Relaxed crystal structures

MgNiTi2O6 (R3), relaxed in r2SCAN+U:
{"group": "R3", "cell": {"a": 5.048, "c": 13.852}, "sites": [["Ti", "3a", 0, 0, 0.145], ["Ti", "3a", 0, 0, 0.8565], ["Ni", "3a", 0, 0, 0.3518], ["Mg", "3a", 0, 0, 0.6472], ["O", "9b", 0.3149, 0.0191, 0.248], ["O", "9b", 0.6859, 0.9834, 0.7549]]}

NiMn2PtO6 (Cmmm), relaxed in r2SCAN+U:
{"group": "Cmmm", "cell": {"a": 7.248, "b": 9.723, "c": 2.92}, "sites": [["Pt", "2a", 0, 0, 0], ["Ni", "2b", 0.5, 0, 0], ["Mn", "4f", 0.25, 0.25, 0.5], ["O", "8p", 0.2031, 0.1307, 0], ["O", "4j", 0, 0.3426, 0.5]]}

NiPtGe2O6 (Cmmm), relaxed in r2SCAN+U:
{"group": "Cmmm", "cell": {"a": 7.229, "b": 9.796, "c": 2.908}, "sites": [["Pt", "2a", 0, 0, 0], ["Ni", "2b", 0.5, 0, 0], ["Ge", "4f", 0.25, 0.25, 0.5], ["O", "8p", 0.2027, 0.1331, 0], ["O", "4j", 0, 0.3372, 0.5]]}

NiMnRh2O6 (R3), relaxed in r2SCAN+U:
{"group": "R3", "cell": {"a": 5.028, "c": 13.821}, "sites": [["Mn", "3a", 0, 0, 0.156], ["Ni", "3a", 0, 0, 0.3555], ["Rh", "3a", 0, 0, 0.652], ["Rh", "3a", 0, 0, 0.8484], ["O", "9b", 0.2977, -0.0039, 0.25], ["O", "9b", 0.6831, 0.9842, 0.7535]]}
